Relaxed structures: Al0.125Ga0.875N/Al0.5625Ga0.4375N on Al0.6875Ga0.3125N(0001)

Each layer is strained to the substrate's lattice, and an alloy is one quasirandom cell.

Bulk Al0.125Ga0.875N, strained in its (0001) plane (Al0.125Ga0.875N), relaxed in r2SCAN+rVV10:
{"group": "Cm", "cell": {"a": 10.832, "b": 6.254, "c": 10.387, "beta": 90.0}, "sites": [["Al", "2a", 0.1673, 0.5, 0.6264], ["Al", "2a", 0.3331, 0.5, 0.874], ["Ga", "2a", 0.1665, 0, 0.6245], ["Ga", "2a", 0.1665, 0, 0.1247], ["Ga", "2a", 0.167, 0.5, 0.1233], ["Ga", "2a", 0.3326, 0.5, 0.3754], ["Ga", "2a", 0.3335, 0, 0.8747], ["Ga", "2a", 0.3336, 0, 0.3745], ["Ga", "4b", 0.0834, 0.2506, 0.8736], ["Ga", "4b", 0.0837, 0.2515, 0.3756], ["Ga", "4b", 0.4163, 0.2512, 0.6256], ["Ga", "4b", "5/12", 0.2507, 0.1235], ["N", "2a", 0.1664, 0, 0.9377], ["N", "2a", 0.1667, 0, 0.4375], ["N", "2a", 0.167, 0.5, 0.4442], ["N", "2a", 0.1704, 0.5, 0.936], ["N", "2a", 0.3296, 0.5, 0.6916], ["N", "2a", 0.3331, 0.5, 0.1885], ["N", "2a", 0.3332, 0, 0.6881], ["N", "2a", 0.3337, 0, 0.187], ["N", "4b", 0.0833, 0.2509, 0.188], ["N", "4b", 0.0851, 0.2554, 0.686], ["N", "4b", 0.415, 0.256, 0.9355], ["N", "4b", 0.4166, 0.2503, 0.4384]]}

Bulk Al0.5625Ga0.4375N, strained in its (0001) plane (9 Al, 7 Ga and 16 N atoms), relaxed in r2SCAN+rVV10:
32
Lattice="6.254 0 0 -3.127 5.4161 0 0 0 10.158" pbc="T T T"
N 1.566 0.938 0.627
N 4.688 0.94 0.69
N -0.003 3.576 0.662
N 3.13 3.572 0.652
Al 0.009 1.801 1.269
Al 3.119 1.803 1.271
Ga -1.565 4.52 1.288
Ga 1.566 4.509 1.289
N 0.038 1.824 3.171
N 3.089 1.828 3.166
N -1.566 4.513 3.247
N 1.566 4.472 3.236
Al 1.566 0.907 3.801
Ga 4.688 0.912 3.804
Al -0.002 3.605 3.811
Al 3.129 3.603 3.82
N 1.6 0.886 5.688
N -0.002 3.645 5.703
N 3.13 3.605 5.723
N 4.657 0.889 5.751
Ga 0.01 1.804 6.336
Al 3.119 1.806 6.328
Al -1.563 4.518 6.312
Al 1.564 4.508 6.312
N 3.089 1.784 8.22
N 1.562 4.515 8.201
N -1.564 4.558 8.213
N 0.034 1.785 8.279
Al 1.569 0.901 8.88
Ga 4.682 0.903 8.884
Ga -0.004 3.618 8.874
Ga 3.129 3.61 8.862

A superlattice of the two layers (18 Al, 30 Ga and 48 N atoms), relaxed in r2SCAN:
96
Lattice="6.254 0 0 -3.127 5.4161 0 0 0 30.8171" pbc="T T T"
N 1.524 0.924 0.636
N -0.002 3.565 0.631
N 3.126 3.608 0.621
N 4.725 0.923 0.695
Al 0.005 1.811 1.3
Ga 3.118 1.806 1.297
Ga -1.561 4.512 1.289
Ga 1.558 4.503 1.299
N 0.003 1.847 3.2
N 3.124 1.807 3.239
N -1.53 4.494 3.249
N 1.53 4.491 3.254
Ga 1.555 0.904 3.883
Ga 4.699 0.906 3.875
Al -0.001 3.604 3.87
Ga 3.128 3.614 3.893
N 1.562 0.902 5.833
N 4.692 0.903 5.827
N -0.001 3.607 5.769
N 3.128 3.61 5.842
Ga -0.001 1.813 6.48
Ga 3.128 1.802 6.492
Ga -1.554 4.509 6.481
Ga 1.554 4.51 6.478
N 0 1.808 8.429
N 3.128 1.802 8.447
N -1.558 4.512 8.437
N 1.559 4.513 8.435
Ga 1.559 0.902 9.102
Ga 4.696 0.902 9.102
Ga 0.001 3.607 9.106
Ga 3.127 3.613 9.094
N 3.128 3.615 11.045
N 1.527 0.921 11.062
N 4.729 0.92 11.062
N 0.001 3.571 11.061
Al 0.001 1.807 11.697
Ga 3.128 1.802 11.69
Ga -1.558 4.514 11.708
Ga 1.561 4.515 11.709
N 0 1.845 13.597
N 3.129 1.802 13.633
N -1.527 4.497 13.664
N 1.53 4.498 13.667
Ga 1.556 0.91 14.29
Ga 4.7 0.911 14.294
Al 0 3.6 14.275
Ga 3.129 3.609 14.289
N 1.562 0.94 16.25
N -0.001 3.563 16.17
N 3.13 3.569 16.232
N 4.693 0.942 16.26
Al 0.004 1.81 16.854
Al 3.125 1.804 16.857
Ga -1.556 4.506 16.858
Ga 1.557 4.503 16.851
N 3.092 1.828 18.746
N 0.035 1.83 18.751
N -1.562 4.51 18.818
N 1.562 4.47 18.802
Al 1.566 0.906 19.375
Ga 4.688 0.909 19.384
Al -0.002 3.607 19.397
Al 3.129 3.604 19.396
N 1.599 0.886 21.263
N 4.657 0.889 21.33
N -0.001 3.647 21.285
N 3.129 3.608 21.298
Ga 0.01 1.805 21.921
Al 3.118 1.807 21.907
Al -1.565 4.519 21.895
Al 1.565 4.509 21.898
N 3.087 1.786 23.798
N 1.563 4.517 23.784
N -1.566 4.56 23.794
N 0.034 1.786 23.861
Al 1.569 0.903 24.465
Ga 4.68 0.905 24.469
Ga -0.005 3.621 24.457
Ga 3.129 3.611 24.45
N 1.567 0.941 26.367
N 4.687 0.943 26.431
N -0.004 3.578 26.402
N 3.13 3.573 26.4
Al 0.009 1.803 27.011
Al 3.118 1.803 27.024
Ga -1.564 4.524 27.036
Ga 1.563 4.513 27.035
N 0.039 1.825 28.905
N 3.089 1.823 28.921
N -1.563 4.517 28.996
N 1.562 4.476 28.981
Al 1.559 0.91 29.558
Ga 4.696 0.913 29.564
Al -0.001 3.6 29.559
Al 3.128 3.605 29.556

A superlattice of the two layers (18 Al, 30 Ga and 48 N atoms), relaxed in r2SCAN:
96
Lattice="6.254 0 0 -3.127 5.4161 0 0 0 30.8171" pbc="T T T"
N 3.125 1.805 0.599
N -1.528 4.491 0.608
N 1.53 4.487 0.613
N 0.003 1.842 0.68
Ga 1.571 0.893 1.282
Ga 4.684 0.893 1.277
Al 0 3.617 1.272
Ga 3.129 3.611 1.272
N 1.568 0.898 3.229
N 4.687 0.899 3.226
N 0 3.615 3.168
N 3.128 3.609 3.227
Ga 0 1.812 3.862
Ga 3.128 1.803 3.89
Ga -1.555 4.508 3.881
Ga 1.557 4.508 3.878
N 0.001 1.806 5.815
N 3.128 1.801 5.843
N -1.558 4.511 5.834
N 1.56 4.512 5.832
Ga 1.558 0.903 6.496
Ga 4.698 0.902 6.496
Ga 0.001 3.604 6.498
Ga 3.127 3.611 6.487
N 3.127 3.613 8.436
N 1.526 0.921 8.457
N 4.729 0.921 8.457
N 0.001 3.568 8.451
Al 0 1.807 9.094
Ga 3.128 1.802 9.087
Ga -1.559 4.512 9.095
Ga 1.56 4.512 9.097
N 0 1.847 10.995
N 3.128 1.805 11.032
N -1.528 4.495 11.049
N 1.529 4.496 11.053
Ga 1.555 0.905 11.675
Ga 4.699 0.907 11.681
Al -0.001 3.605 11.669
Ga 3.128 3.614 11.682
N 1.56 0.902 13.627
N 4.693 0.904 13.637
N -0.002 3.609 13.568
N 3.128 3.614 13.629
Ga 0.002 1.816 14.287
Ga 3.123 1.809 14.286
Ga -1.557 4.509 14.284
Ga 1.555 4.505 14.28
N 0.033 1.83 16.245
N 3.091 1.829 16.239
N 1.561 4.471 16.238
N -1.563 4.511 16.255
Al 1.565 0.9 16.839
Ga 4.686 0.902 16.851
Al -0.003 3.616 16.852
Al 3.128 3.612 16.852
N 1.598 0.884 18.726
N -0.002 3.652 18.743
N 4.656 0.887 18.795
N 3.128 3.612 18.757
Ga 0.009 1.807 19.377
Al 3.117 1.808 19.367
Al -1.565 4.52 19.36
Al 1.564 4.509 19.364
N 1.561 4.516 21.249
N 0.034 1.787 21.32
N 3.087 1.787 21.259
N -1.566 4.56 21.258
Al 1.568 0.903 21.926
Ga 4.681 0.906 21.932
Ga -0.006 3.62 21.925
Ga 3.129 3.611 21.911
N 1.566 0.941 23.829
N 4.688 0.942 23.895
N -0.003 3.577 23.869
N 3.13 3.573 23.858
Al 0.009 1.803 24.479
Al 3.118 1.804 24.482
Ga -1.566 4.522 24.498
Ga 1.566 4.511 24.497
N 0.039 1.824 26.379
N 3.089 1.828 26.377
N 1.567 4.473 26.44
N -1.566 4.515 26.455
Al 1.566 0.907 27.019
Ga 4.69 0.91 27.018
Al 0 3.607 27.019
Al 3.129 3.605 27.032
N 1.598 0.884 28.909
N 0.001 3.647 28.904
N 3.128 3.608 28.932
N 4.66 0.884 28.964
Al 3.122 1.809 29.536
Al -1.56 4.511 29.527
Al 1.562 4.503 29.536
Ga 0.008 1.811 29.556
